Relaxed point defects in AgInZnSe3 (C2221)

Each is one defect in a periodic cell, named by the atoms that it adds and removes. Nearby atoms may have rearranged, and its site needn't be the most stable one. Unless it was free, the lattice is the bulk crystal's, which may come from another functional.

Ag in place of one Se atom (Ag9In8Se23Zn8, charge +3), loosely relaxed in r2SCAN+rVV10:
48
Lattice="8.844 -2.9666 -5.8854 8.844 -2.9666 5.8854 -8.844 -8.8997 0" pbc="T T T"
Se 3.03 -10.354 -4.558
Se 5.782 -7.372 -4.48
Se 8.776 -4.458 -4.399
Zn 4.343 -11.881 -3.135
Ag -1.541 -8.964 -3.073
In 10.311 -5.976 -2.969
Zn 4.579 -5.863 -2.99
Ag 7.194 -2.943 -3.006
Ag 7.229 -8.865 -2.929
In 1.999 -9.143 -2.58
Se 5.581 -10.337 -1.61
Se 11.918 -4.462 -1.587
Se 3.191 -1.516 -1.566
Se 0.042 -10.373 -1.475
Se 0.085 -4.496 -1.491
Se -3.141 -7.511 -1.395
Se 8.785 -7.424 -1.443
Se 3.258 -7.295 -1.444
Se 5.795 -4.419 -1.426
In 6.844 -12.302 -0.679
Ag 10.729 -8.57 -0.296
Zn 13.086 -6.109 -0.155
In -1.488 -2.978 -0.079
Ag 1.649 -5.92 0.042
Zn -4.445 -5.795 0.005
In 7.393 -5.834 0.045
Zn 4.427 -2.98 -0.001
Ag 1.635 -12.044 0.078
Ag -7.187 -9.22 0.052
Zn 4.48 -8.846 0.071
In -1.492 -8.887 0.16
Se 5.612 -13.354 1.31
Se 3.054 -10.307 1.422
Se 5.855 -7.399 1.435
Se -3.056 -10.432 1.489
Se 0.008 -7.305 1.482
Se 3.129 -4.409 1.499
Se 11.945 -7.384 1.569
Se 8.759 -4.284 1.608
Zn 4.316 -11.802 2.851
In 1.544 -8.798 2.902
Zn 4.52 -5.899 2.863
In 10.335 -5.862 2.931
Ag 7.064 -8.754 3.23
Ag 7.387 -2.638 3.273
Se 3.174 -7.38 4.317
Se 5.804 -4.425 4.372
Se 0.296 -10.232 4.685

Ag in place of one Se atom (Ag9In8Se23Zn8, charge -1), loosely relaxed in r2SCAN+rVV10:
48
Lattice="8.844 -2.9666 -5.8854 8.844 -2.9666 5.8854 -8.844 -8.8997 0" pbc="T T T"
Se 3.178 -10.408 -4.507
Se 5.778 -7.447 -4.49
Se 8.822 -4.463 -4.29
In 1.882 -8.368 -3.39
Zn 4.416 -11.953 -3.064
In 10.315 -6.047 -2.857
Zn 4.52 -5.898 -2.949
Ag 7.329 -2.705 -2.893
Ag 7.236 -8.851 -2.82
Se 0.227 -10.083 -1.712
Se 5.643 -10.49 -1.574
Se -2.998 -7.481 -1.599
Se 11.927 -4.513 -1.541
Se 5.862 -4.417 -1.499
Se 3.098 -1.513 -1.507
Se 3.329 -7.409 -1.429
Se 0.158 -4.422 -1.373
Se 8.928 -7.616 -1.249
Ag 1.514 -11.807 -0.162
In -1.408 -8.961 -0.072
Zn -4.397 -5.976 -0.117
Zn 4.41 -9.077 -0.042
Ag -7.331 -8.94 0.017
Ag 1.643 -6.141 0.047
Zn 13.142 -6.061 0.007
In 7.325 -5.973 0.007
Zn 4.42 -3.031 -0.045
In -1.49 -2.941 0.036
In 7.315 -11.624 0.124
Ag 9.974 -9.532 0.556
Se 5.658 -13.462 1.313
Se -3.049 -10.426 1.337
Se 11.834 -7.595 1.438
Se 5.616 -7.383 1.39
Se 8.852 -4.417 1.436
Se 3.057 -10.429 1.507
Se -0.048 -7.428 1.53
Se 3.068 -4.458 1.497
Ag 8.124 -10.614 2.426
Zn 4.458 -12 2.832
In 10.426 -5.938 2.853
In 1.482 -8.974 2.993
Zn 4.338 -5.958 2.994
Ag 7.241 -2.966 2.979
Ag 6.989 -8.27 3.289
Se 5.731 -4.516 4.432
Se -0.082 -10.372 4.478
Se 2.972 -7.411 4.472

Ag in place of one Se atom (Ag9In8Se23Zn8, charge -3), relaxed in r2SCAN+rVV10:
48
Lattice="8.844 -2.9666 -5.8854 8.844 -2.9666 5.8854 -8.844 -8.8997 0" pbc="T T T"
Se 8.804 -4.107 -4.669
Se 3.254 -10.355 -4.454
Se 5.897 -7.38 -4.503
In 1.874 -8.326 -3.396
Ag -0.933 -8.582 -3.178
In 9.81 -6.194 -3.039
Zn 4.599 -5.851 -2.97
Ag 7.4 -2.56 -3.016
Zn 4.391 -11.978 -2.942
Ag 7.46 -8.583 -2.743
Se 5.7 -10.357 -1.657
Se 11.814 -4.619 -1.71
Se -3.055 -7.539 -1.495
Se 3.343 -7.34 -1.455
Se 0.035 -4.457 -1.487
Se 6.044 -4.434 -1.544
Se 3.134 -1.574 -1.55
Se 0.29 -10.206 -1.442
Se 8.966 -7.896 -0.726
Ag -7.125 -8.724 -0.181
Zn 4.455 -8.988 -0.069
Zn 13.025 -6.047 -0.1
Zn -4.374 -5.879 -0.077
Zn 4.535 -3.094 -0.102
In -1.467 -2.8 -0.071
Ag 1.702 -12.074 -0.008
Ag 1.712 -5.919 -0.011
In 7.219 -11.561 0.106
In -1.392 -8.943 0.077
In 7.361 -6.062 0.058
Ag 9.134 -9.691 1.044
Se 5.552 -13.435 1.242
Se -3.065 -10.413 1.374
Se 11.874 -7.637 1.418
Se 3.159 -4.342 1.446
Se 3.077 -10.36 1.484
Se 5.633 -7.415 1.46
Se 0.019 -7.279 1.485
Se 8.828 -4.439 1.528
Zn 4.422 -11.982 2.825
In 10.441 -6.025 2.839
Zn 4.306 -5.92 2.9
In 1.558 -8.803 2.959
Ag 7.201 -8.793 2.963
Ag 7.287 -2.868 3.044
Se 5.685 -4.474 4.346
Se -0.035 -10.178 4.424
Se 3.032 -7.32 4.491

Ag in place of one Zn atom (Ag9In8Se24Zn7, charge -1), relaxed in r2SCAN+rVV10:
48
Lattice="8.844 -2.9666 -5.8854 8.844 -2.9666 5.8854 -8.844 -8.8997 0" pbc="T T T"
Se 5.745 -7.403 -4.468
Se 3.118 -10.352 -4.386
Se 8.839 -4.424 -4.399
Zn 4.498 -11.901 -3.019
Ag 7.265 -8.91 -2.966
In 1.511 -8.837 -2.997
Zn 4.408 -5.907 -3.017
In 10.349 -5.935 -2.924
Ag 7.225 -2.966 -2.913
Se 5.775 -10.478 -1.556
Se 3.014 -7.296 -1.631
Se 11.957 -4.435 -1.554
Se 0.024 -10.378 -1.519
Se 8.818 -7.427 -1.468
Se 5.738 -4.508 -1.454
Se 3.105 -1.551 -1.47
Se -3.093 -7.452 -1.418
Se 0 -4.447 -1.45
In 7.286 -11.883 -0.057
Ag 1.618 -11.841 -0.04
Ag -7.207 -8.924 0.038
In -1.482 -8.915 -0.001
Ag 4.339 -8.887 -0.033
Ag 10.431 -8.907 -0.002
Zn -4.442 -5.932 -0.015
Ag 1.605 -5.91 0.037
Zn 13.226 -5.859 0.006
Zn 4.41 -3.034 -0.014
In -1.523 -2.944 0.004
In 7.313 -5.941 0.058
Se -3.076 -10.43 1.382
Se 8.783 -10.364 1.413
Se 8.871 -4.399 1.446
Se 5.733 -13.324 1.459
Se 0.043 -7.435 1.474
Se 11.923 -7.351 1.457
Se 5.779 -7.348 1.529
Se 3.111 -4.437 1.545
Se 3.053 -10.473 1.605
In 10.342 -5.919 2.941
Zn 4.414 -11.893 2.997
In 1.527 -8.961 2.977
Ag 7.258 -8.911 2.978
Zn 4.491 -5.911 2.979
Ag 7.259 -2.982 2.956
Se 3.106 -7.427 4.377
Se 0.008 -10.449 4.455
Se 5.728 -4.413 4.491

Ag in place of one In atom (Ag9In7Se24Zn8, charge -2), relaxed in r2SCAN+rVV10:
48
Lattice="8.844 -2.9666 -5.8854 8.844 -2.9666 5.8854 -8.844 -8.8997 0" pbc="T T T"
Se 5.732 -7.442 -4.452
Se 3.15 -10.36 -4.387
Se 8.845 -4.462 -4.435
Zn 4.467 -11.947 -2.994
In 1.483 -8.993 -2.943
Ag 7.257 -8.953 -2.924
Zn 4.46 -5.952 -2.945
In 10.366 -5.942 -2.931
Ag 7.265 -2.945 -2.943
Se 3.085 -7.436 -1.554
Se 0.023 -10.436 -1.504
Se 8.809 -7.404 -1.458
Se 0.006 -4.508 -1.51
Se 11.947 -4.485 -1.486
Se 3.122 -1.486 -1.533
Se 5.704 -10.421 -1.432
Se -3.099 -7.453 -1.439
Se 5.715 -4.437 -1.443
Zn -4.414 -5.984 -0.092
Ag 1.581 -11.856 -0.019
In 7.33 -11.868 -0.004
Ag -7.205 -8.908 0.026
Ag -1.469 -8.917 -0.004
Zn 4.362 -8.892 -0.022
Ag 10.428 -8.88 0.009
Ag 1.6 -5.973 0.028
In 7.315 -5.873 0.009
Zn 13.262 -5.94 -0.001
In -1.5 -3.038 0.009
Zn 4.414 -2.909 0.066
Se 5.723 -13.323 1.434
Se -3.099 -10.368 1.423
Se 5.725 -7.384 1.404
Se 8.845 -10.368 1.467
Se 3.063 -10.334 1.493
Se 0.003 -7.371 1.48
Se 11.953 -7.398 1.513
Se 3.095 -4.441 1.506
Se 8.83 -4.399 1.506
Zn 4.455 -11.759 2.948
Ag 7.172 -8.929 2.939
In 1.479 -8.808 2.915
Zn 4.431 -5.936 2.945
In 10.361 -5.915 2.957
Ag 7.186 -2.905 2.982
Se 0.031 -10.392 4.427
Se 3.103 -7.403 4.393
Se 5.757 -4.501 4.472

Ag in place of one In atom (Ag9In7Se24Zn8, charge -1, atomic moments summing to 0.8 μB), relaxed in r2SCAN+rVV10:
48
Lattice="8.844 -2.9666 -5.8854 8.844 -2.9666 5.8854 -8.844 -8.8997 0" pbc="T T T"
Se 5.745 -7.436 -4.452
Se 3.142 -10.374 -4.392
Se 8.847 -4.445 -4.42
Ag 7.273 -8.964 -2.956
In 1.527 -8.941 -2.965
Zn 4.445 -11.912 -2.948
Zn 4.461 -5.945 -2.943
In 10.365 -5.943 -2.928
Ag 7.282 -2.946 -2.925
Se 0.008 -10.356 -1.526
Se -3.116 -7.495 -1.469
Se 3.099 -7.422 -1.53
Se 8.816 -7.429 -1.469
Se -0.004 -4.491 -1.492
Se 11.922 -4.462 -1.475
Se 3.109 -1.499 -1.526
Se 5.723 -10.404 -1.428
Se 5.727 -4.442 -1.432
Zn -4.395 -5.997 -0.059
In 7.33 -11.866 0.004
Ag 1.538 -11.817 -0.048
Ag -7.22 -8.912 0.014
Ag -1.513 -8.908 -0.001
Zn 4.369 -8.899 -0.009
Ag 10.445 -8.887 -0.01
Ag 1.586 -5.964 0.03
In 7.32 -5.903 0.009
Zn 13.248 -5.938 -0.002
In -1.512 -3 0.009
Zn 4.415 -2.912 0.063
Se 5.736 -13.348 1.428
Se -3.123 -10.331 1.441
Se 5.733 -7.405 1.434
Se 3.065 -10.356 1.491
Se 8.851 -10.353 1.462
Se 0.022 -7.415 1.474
Se 11.952 -7.404 1.509
Se 3.099 -4.439 1.506
Se 8.834 -4.403 1.486
Zn 4.432 -11.83 2.917
In 1.501 -8.835 2.939
Zn 4.43 -5.936 2.949
In 10.356 -5.925 2.95
Ag 7.186 -8.94 2.959
Ag 7.201 -2.905 2.95
Se 0.018 -10.397 4.423
Se 3.13 -7.43 4.402
Se 5.75 -4.472 4.45

Zn in place of one Se atom (Ag8In8Se23Zn9, charge +2), loosely relaxed in r2SCAN+rVV10:
48
Lattice="8.844 -2.9666 -5.8854 8.844 -2.9666 5.8854 -8.844 -8.8997 0" pbc="T T T"
Se 3.101 -10.455 -4.453
Se 5.789 -7.489 -4.443
Se 8.847 -4.583 -4.408
Ag 7.117 -3.18 -3.1
Zn 4.427 -12.013 -3.032
Zn 4.492 -6.013 -2.999
Ag 7.155 -9.094 -2.856
In 10.404 -6.007 -2.915
In 1.932 -9.329 -2.491
Se -0.219 -10.371 -1.693
Se 0.03 -4.535 -1.588
Se -3.113 -7.437 -1.472
Se 11.901 -4.471 -1.477
Se 3.064 -1.453 -1.472
Se 5.533 -10.473 -1.438
Se 8.658 -7.443 -1.417
Se 3.1 -7.348 -1.443
Se 5.653 -4.474 -1.436
Ag 1.555 -11.598 -0.218
Ag 10.706 -8.529 -0.242
In -1.509 -3.069 -0.052
Ag -7.392 -8.932 0.007
In -1.539 -8.882 0.022
Zn 4.375 -8.874 0.041
Zn -4.425 -5.933 0.002
Zn 13.321 -5.877 -0.006
Zn 4.353 -2.941 -0.003
In 7.313 -11.652 0.113
Ag 1.535 -5.892 0.067
In 7.296 -5.733 0.087
Zn 8.268 -9.238 0.526
Se 5.777 -13.277 1.447
Se -3.051 -10.459 1.425
Se 5.782 -7.398 1.433
Se 8.968 -4.306 1.418
Se 3.057 -10.35 1.519
Se -0.016 -7.406 1.487
Se 3.132 -4.485 1.528
Se 12.04 -7.347 1.556
Zn 4.406 -11.888 2.933
Ag 7.239 -8.944 2.905
In 10.383 -5.884 2.93
In 1.45 -8.938 2.988
Zn 4.452 -5.95 3.017
Ag 7.34 -2.994 3.001
Se 3.066 -7.454 4.409
Se -0.095 -10.299 4.539
Se 5.775 -4.472 4.462

Zn in place of one Se atom (Ag8In8Se23Zn9, charge +4), loosely relaxed in r2SCAN+rVV10:
48
Lattice="8.844 -2.9666 -5.8854 8.844 -2.9666 5.8854 -8.844 -8.8997 0" pbc="T T T"
Se 5.799 -7.515 -4.535
Se 3.068 -10.345 -4.34
Se 8.756 -4.427 -4.329
Zn 4.437 -6.069 -3.24
In 1.252 -9.019 -3.093
Zn 4.397 -11.887 -2.978
In 10.314 -5.911 -2.97
Ag 7.369 -2.763 -2.857
Ag 7.232 -8.702 -2.77
Se 3.119 -7.577 -1.587
Se 5.809 -10.489 -1.545
Se -3.151 -7.428 -1.466
Se 5.742 -4.552 -1.454
Se 11.971 -4.535 -1.544
Se 3.134 -1.482 -1.51
Se 8.998 -7.492 -1.377
Se 0.098 -4.43 -1.448
Se 0.104 -10.412 -1.269
Zn 3.923 -5.693 -0.376
Zn 4.054 -9.489 -0.336
In 7.896 -5.499 -0.271
Ag 10.682 -9.118 -0.052
In 7.322 -11.947 -0.029
In -1.535 -8.827 -0.01
Zn -4.475 -5.997 0.01
In -1.483 -3.002 0.008
Zn 4.509 -2.772 -0.026
Ag 1.546 -12.271 0.109
Ag 1.425 -6.047 0.089
Zn 13.284 -5.919 0.057
Ag -7.163 -9.081 0.176
Se 8.814 -10.293 1.347
Se -3.072 -10.313 1.444
Se 5.761 -13.355 1.48
Se 3.004 -10.519 1.493
Se 11.934 -7.42 1.467
Se 3.246 -4.423 1.55
Se -0.129 -7.364 1.602
Se 8.674 -4.341 1.787
Zn 4.476 -11.878 2.924
In 1.44 -8.955 2.862
In 10.426 -5.916 2.934
Ag 7.197 -2.57 3.182
Ag 7.573 -9.181 3.272
Zn 4.203 -5.608 3.459
Se 3.211 -7.586 4.219
Se 5.869 -4.35 4.525
Se 0.194 -10.421 4.573

Zn in place of one Se atom (Ag8In8Se23Zn9, charge -2), relaxed in r2SCAN+rVV10:
48
Lattice="8.844 -2.9666 -5.8854 8.844 -2.9666 5.8854 -8.844 -8.8997 0" pbc="T T T"
Se 3.141 -10.374 -4.394
Se 5.778 -7.474 -4.448
Se 8.769 -4.36 -4.44
In 1.358 -8.384 -3.689
Zn 4.476 -11.888 -3.037
In 10.266 -5.93 -3.007
Zn 4.494 -6.014 -2.852
Ag 7.29 -2.802 -2.811
Ag 7.24 -8.867 -2.706
Se 0.186 -10.135 -1.705
Se 3.064 -7.526 -1.625
Se 11.921 -4.482 -1.602
Se -3.08 -7.514 -1.532
Se 3.064 -1.529 -1.482
Se 5.717 -10.554 -1.44
Se 0.039 -4.484 -1.412
Se 5.866 -4.524 -1.433
Se 9.034 -7.524 -1.332
Ag 1.484 -11.83 -0.175
Zn 4.294 -9.043 -0.18
In -1.416 -8.973 -0.1
Zn 13.218 -5.924 -0.09
Zn 4.457 -3.018 -0.06
Ag -7.254 -8.83 -0.011
Zn -4.402 -6.065 -0.022
Ag 1.661 -6.13 0.014
In -1.545 -2.968 0.019
In 7.357 -6.076 0.078
Ag 10.693 -9.206 0.373
In 7.391 -11.663 0.484
Zn 8.317 -9.277 1.132
Se 5.649 -13.434 1.426
Se -3.037 -10.424 1.351
Se 5.493 -7.379 1.353
Se 3.047 -4.411 1.434
Se 3.019 -10.418 1.482
Se -0.076 -7.398 1.505
Se 8.86 -4.446 1.456
Se 12.085 -7.381 1.561
Zn 4.375 -11.954 2.877
In 10.374 -5.978 2.912
Zn 4.316 -5.892 2.93
In 1.432 -8.962 2.957
Ag 7.32 -2.918 2.997
Ag 6.951 -8.524 3.161
Se 3.106 -7.496 4.372
Se 5.728 -4.494 4.389
Se -0.091 -10.29 4.53

Zn in place of one Se atom (Ag8In8Se23Zn9, charge -4), relaxed in r2SCAN+rVV10:
48
Lattice="8.844 -2.9666 -5.8854 8.844 -2.9666 5.8854 -8.844 -8.8997 0" pbc="T T T"
Se 5.784 -7.358 -4.461
Se 8.86 -4.171 -4.517
Se 3.216 -10.281 -4.246
Zn 4.477 -11.924 -2.986
In 10.161 -5.914 -2.979
In 0.811 -7.901 -2.892
Zn 4.393 -5.955 -2.947
Ag 7.215 -2.756 -2.948
Ag 7.246 -8.806 -2.784
Se 11.9 -4.497 -1.572
Se 5.731 -10.46 -1.461
Se 0.049 -10.241 -1.525
Se -3.122 -7.411 -1.493
Se 3.154 -7.428 -1.481
Se 5.805 -4.474 -1.506
Se -0.155 -4.379 -1.455
Se 3.029 -1.514 -1.504
Se 9.014 -7.601 -1.24
Ag 1.609 -11.771 -0.11
Zn 4.445 -8.922 -0.09
Ag -7.144 -8.55 -0.075
Ag 1.594 -5.868 -0.094
Zn 4.406 -3.006 -0.072
In -1.54 -8.908 -0.03
Zn -4.467 -5.973 -0.003
In 7.318 -6.042 -0.015
In -1.535 -2.784 0.049
Zn 13.103 -5.94 0.073
Ag 10.128 -11.669 0.401
In 7.391 -11.144 0.639
Zn 9.427 -9.191 0.843
Se 5.654 -13.296 1.334
Se -3.073 -10.46 1.388
Se 11.761 -7.582 1.427
Se -0.055 -7.316 1.427
Se 8.898 -4.475 1.368
Se 3.121 -10.347 1.48
Se 5.721 -7.411 1.488
Se 3.072 -4.371 1.475
Ag 7.463 -9.136 2.684
Zn 4.427 -11.937 2.912
In 1.484 -8.882 2.871
In 10.331 -6.008 2.924
Zn 4.387 -5.919 2.902
Ag 7.315 -3.093 2.921
Se -0.085 -10.305 4.283
Se 3.057 -7.377 4.366
Se 5.648 -4.416 4.441

Zn in place of one Se atom (Ag8In8Se23Zn9, charge +3, atomic moments summing to 0.7 μB), relaxed in r2SCAN+rVV10:
48
Lattice="8.844 -2.9666 -5.8854 8.844 -2.9666 5.8854 -8.844 -8.8997 0" pbc="T T T"
Se 5.762 -7.476 -4.515
Se 8.789 -4.449 -4.37
Se 3.075 -10.357 -4.322
Zn 4.448 -5.937 -3.247
In 1.289 -8.958 -3.089
Zn 4.403 -11.912 -2.957
In 10.32 -5.996 -2.998
Ag 7.395 -2.822 -2.849
Ag 7.196 -8.625 -2.73
Se 3.126 -7.619 -1.573
Se 5.793 -10.472 -1.531
Se -3.115 -7.436 -1.455
Se 5.638 -4.536 -1.49
Se 11.935 -4.523 -1.538
Se 3.096 -1.479 -1.501
Se 9.008 -7.497 -1.369
Se 0.125 -10.375 -1.292
Se 0.165 -4.476 -1.346
In 8.192 -5.084 -0.66
Zn 3.823 -5.614 -0.465
Zn 4.018 -9.52 -0.306
Ag 10.71 -9.128 -0.191
Zn 4.488 -2.792 -0.058
In 7.301 -11.902 0.016
In -1.534 -8.863 0.01
Zn -4.446 -6.031 0.045
In -1.485 -3.007 -0.004
Ag 1.435 -6.223 0.13
Zn 13.259 -5.891 0.055
Ag 1.525 -12.239 0.195
Ag -7.175 -9.033 0.156
Se 8.85 -10.256 1.331
Se -3.086 -10.352 1.446
Se 11.868 -7.415 1.406
Se 5.769 -13.36 1.509
Se 2.999 -10.528 1.55
Se 3.265 -4.462 1.574
Se -0.193 -7.391 1.673
Se 8.618 -4.475 1.82
In 1.413 -8.967 2.905
In 10.391 -5.937 2.935
Zn 4.476 -11.904 2.973
Ag 7.25 -2.645 3.126
Ag 7.641 -9.188 3.309
Zn 4.172 -5.617 3.514
Se 3.275 -7.667 4.194
Se 5.854 -4.345 4.542
Se 0.134 -10.407 4.604

Zn in place of one Se atom (Ag8In8Se23Zn9, charge -1, atomic moments summing to 0.6 μB), loosely relaxed in r2SCAN+rVV10:
48
Lattice="8.844 -2.9666 -5.8854 8.844 -2.9666 5.8854 -8.844 -8.8997 0" pbc="T T T"
Se 3.063 -10.356 -4.468
Se 5.776 -7.472 -4.458
Se 8.791 -4.483 -4.343
In 1.558 -8.351 -3.47
Zn 4.361 -11.92 -3.12
In 10.281 -6.062 -2.893
Zn 4.555 -5.947 -2.887
Ag 7.35 -2.78 -2.864
Ag 7.243 -8.855 -2.729
Se 0.194 -10.065 -1.74
Se 5.567 -10.49 -1.571
Se 11.904 -4.494 -1.59
Se -3.077 -7.479 -1.542
Se 3.148 -7.404 -1.54
Se 0.062 -4.464 -1.455
Se 5.883 -4.452 -1.451
Se 3.068 -1.493 -1.473
Se 8.986 -7.629 -1.203
Ag 1.51 -11.77 -0.217
Zn 4.291 -9.008 -0.125
In -1.429 -8.934 -0.107
Zn 13.23 -5.931 -0.096
Ag -7.366 -8.916 0.021
Ag 1.602 -6.067 0.043
Zn -4.415 -6.03 -0.047
In -1.527 -2.984 0.011
Zn 4.437 -3.007 -0.05
In 7.356 -6 0.053
In 7.167 -11.669 0.175
Ag 10.716 -9.254 0.455
Se -3.052 -10.398 1.337
Zn 8.408 -9.743 1.281
Se 5.583 -7.397 1.35
Se 5.658 -13.416 1.416
Se 8.879 -4.389 1.422
Se 3.01 -10.395 1.49
Se -0.082 -7.395 1.518
Se 3.075 -4.436 1.466
Se 12.072 -7.361 1.558
Zn 4.381 -11.926 2.881
Zn 4.374 -5.923 2.927
In 10.383 -5.915 2.901
In 1.424 -8.946 2.977
Ag 7.289 -2.922 2.963
Ag 7.029 -8.561 3.113
Se 3.091 -7.47 4.372
Se 5.749 -4.497 4.395
Se -0.119 -10.309 4.523

Zn in place of one Se atom (Ag8In8Se23Zn9, charge -3, atomic moments summing to 0.6 μB), relaxed in r2SCAN+rVV10:
48
Lattice="8.844 -2.9666 -5.8854 8.844 -2.9666 5.8854 -8.844 -8.8997 0" pbc="T T T"
Se 5.766 -7.383 -4.436
Se 8.865 -4.289 -4.44
Se 3.199 -10.266 -4.257
In 1.053 -8.042 -3.063
Zn 4.485 -11.893 -3.014
Zn 4.403 -5.933 -2.937
In 10.253 -5.935 -2.932
Ag 7.248 -2.777 -2.927
Ag 7.231 -8.827 -2.758
Se 0.076 -10.169 -1.589
Se 11.922 -4.472 -1.561
Se -3.07 -7.387 -1.536
Se 5.8 -4.459 -1.488
Se -0.163 -4.395 -1.511
Se 3.017 -1.484 -1.474
Se 5.714 -10.462 -1.438
Se 3.13 -7.361 -1.444
Se 8.987 -7.561 -1.255
Ag 1.575 -11.755 -0.142
Zn 4.411 -8.917 -0.096
Ag 1.516 -5.833 -0.066
Zn 4.401 -2.983 -0.063
In -1.521 -8.89 -0.046
Ag -7.213 -8.58 -0.001
Zn -4.448 -5.983 -0.018
In 7.296 -6.016 0.022
Zn 13.116 -5.936 0.058
In -1.535 -2.858 0.06
Ag 10.035 -11.634 0.196
In 7.33 -11.191 0.659
Zn 9.49 -9.046 0.945
Se 5.653 -13.334 1.372
Se -3.059 -10.436 1.377
Se 11.769 -7.551 1.438
Se 8.886 -4.434 1.371
Se 3.122 -10.376 1.466
Se 5.688 -7.415 1.489
Se -0.062 -7.324 1.455
Se 3.07 -4.385 1.482
Ag 7.521 -9.159 2.625
In 1.483 -8.924 2.843
Zn 4.429 -11.939 2.929
In 10.332 -5.96 2.928
Zn 4.384 -5.918 2.922
Ag 7.252 -3.107 2.93
Se -0.095 -10.333 4.284
Se 3.035 -7.407 4.377
Se 5.652 -4.448 4.472

Zn in place of one Ag atom (Ag7In8Se24Zn9, charge +1), relaxed in r2SCAN+rVV10:
48
Lattice="8.844 -2.9666 -5.8854 8.844 -2.9666 5.8854 -8.844 -8.8997 0" pbc="T T T"
Se 3.028 -10.447 -4.463
Se 5.743 -7.404 -4.452
Se 8.935 -4.366 -4.507
Zn 4.454 -11.904 -2.98
In 1.474 -8.9 -2.966
Zn 4.44 -5.925 -2.954
In 10.402 -5.927 -2.955
Ag 7.282 -2.979 -2.967
Ag 7.238 -8.903 -2.93
Se 3.118 -7.474 -1.561
Se 0.01 -10.419 -1.477
Se 5.748 -10.444 -1.467
Se 8.833 -7.389 -1.513
Se 5.731 -4.435 -1.468
Se 11.957 -4.447 -1.515
Se -3.079 -7.433 -1.423
Se 0.017 -4.503 -1.444
Se 3.029 -1.411 -1.435
Ag 1.611 -11.876 0.018
In 7.31 -11.889 0.042
Zn -7.247 -8.903 -0.004
In -1.49 -8.913 0.009
Zn 4.417 -8.92 -0.032
Ag 10.448 -8.833 -0.011
Ag 1.63 -6.016 0.011
Zn -4.434 -5.931 -0.025
In 7.315 -5.908 -0.01
Zn 13.229 -5.926 0
In -1.52 -2.972 -0.033
Zn 4.409 -2.963 0.01
Se -3.068 -10.399 1.44
Se 8.845 -10.34 1.433
Se 5.742 -7.416 1.405
Se 5.713 -13.351 1.466
Se 3.123 -10.371 1.5
Se 0.008 -7.427 1.512
Se 11.937 -7.36 1.536
Se 3.108 -4.451 1.479
Se 8.83 -4.409 1.475
Ag 7.243 -8.89 2.944
Zn 4.459 -5.945 2.917
Zn 4.452 -11.831 2.958
In 1.567 -8.902 2.956
In 10.315 -5.923 2.961
Ag 7.268 -2.959 3.012
Se 3.112 -7.403 4.391
Se 0.095 -10.464 4.502
Se 5.721 -4.462 4.451

In in place of one Se atom (Ag8In9Se23Zn8, charge +1), loosely relaxed in r2SCAN+rVV10:
48
Lattice="8.844 -2.9666 -5.8854 8.844 -2.9666 5.8854 -8.844 -8.8997 0" pbc="T T T"
Se 5.755 -7.45 -4.483
Se 3.044 -10.356 -4.441
Se 8.852 -4.503 -4.392
Zn 4.319 -11.97 -3.09
Ag 7.178 -9.01 -2.943
In 1.773 -8.638 -2.912
In 10.34 -6.029 -2.918
Zn 4.582 -5.947 -2.917
Ag 7.333 -2.908 -2.943
Se 5.495 -10.437 -1.604
Se 0.13 -10.267 -1.615
Se -3.07 -7.512 -1.489
Se 0.108 -4.489 -1.453
Se 11.906 -4.517 -1.527
Se 3.1 -1.489 -1.466
Se 8.744 -7.534 -1.433
Se 3.313 -7.336 -1.361
Se 5.829 -4.415 -1.446
Ag 10.657 -8.658 -0.16
Ag 1.589 -11.826 -0.076
In 7.1 -11.699 -0.071
In -1.453 -8.967 -0.034
Zn 4.391 -9.009 0.03
Ag -7.329 -8.909 -0.021
Zn -4.42 -6.008 -0.018
Zn 13.251 -5.951 -0.026
In 7.335 -5.893 0.047
In -1.507 -2.996 0.001
Zn 4.409 -3 -0.008
Ag 1.62 -6.008 0.069
Se 5.739 -13.384 1.4
Se -3.08 -10.411 1.392
Se 5.744 -7.439 1.417
Se 3.072 -10.411 1.541
In 8.804 -10.092 1.454
Se -0.014 -7.433 1.477
Se 3.128 -4.473 1.524
Se 8.875 -4.386 1.467
Se 12.018 -7.403 1.584
Zn 4.437 -11.956 2.901
In 10.394 -5.885 2.935
In 1.447 -8.972 2.968
Zn 4.435 -5.977 2.966
Ag 7.246 -2.964 2.982
Ag 7.087 -8.646 3.195
Se 3.076 -7.495 4.394
Se 5.746 -4.507 4.441
Se -0.108 -10.344 4.499

In in place of one Se atom (Ag8In9Se23Zn8, charge +3), loosely relaxed in r2SCAN+rVV10:
48
Lattice="8.844 -2.9666 -5.8854 8.844 -2.9666 5.8854 -8.844 -8.8997 0" pbc="T T T"
Se 5.769 -7.428 -4.492
Se 3.117 -10.369 -4.387
Se 8.811 -4.353 -4.386
In 1.436 -8.862 -3.111
Zn 4.467 -11.937 -3.021
Zn 4.43 -6.066 -3.008
In 10.395 -5.88 -3.039
Ag 7.208 -8.841 -2.879
Ag 7.19 -3.215 -2.651
Se 5.767 -10.496 -1.514
Se 0.009 -10.379 -1.545
Se 3.01 -7.477 -1.537
Se -3.113 -7.435 -1.458
Se 8.88 -7.384 -1.515
Se 11.977 -4.46 -1.519
Se -0.017 -4.361 -1.539
Se 3.059 -1.511 -1.481
Se 5.548 -4.671 -1.281
Zn 3.823 -9.518 -0.559
In 7.828 -5.331 -0.433
Ag 10.613 -8.793 -0.155
Ag 1.843 -11.583 -0.12
Ag 1.51 -5.92 -0.069
In 7.289 -11.941 0.034
Ag -7.232 -8.893 0.039
In -1.471 -8.893 -0.022
Zn -4.414 -5.969 0.047
In -1.506 -2.926 0.031
Zn 4.383 -2.92 0.011
Zn 13.28 -5.852 0.074
Se 8.894 -10.273 1.234
Se -3.08 -10.374 1.356
Se 12.009 -7.415 1.504
Se -0.054 -7.323 1.463
Se 3.073 -4.471 1.455
Se 9.045 -4.174 1.45
Se 5.839 -13.425 1.574
Se 3.222 -10.263 1.672
In 5.272 -8.018 1.98
In 1.355 -8.868 2.937
In 10.403 -5.911 2.855
Ag 7.26 -2.898 2.884
Zn 4.495 -12.01 3.01
Ag 7.554 -9.172 3.116
Zn 4.046 -5.429 3.416
Se 3.177 -7.504 4.288
Se -0.003 -10.433 4.44
Se 5.82 -4.319 4.498
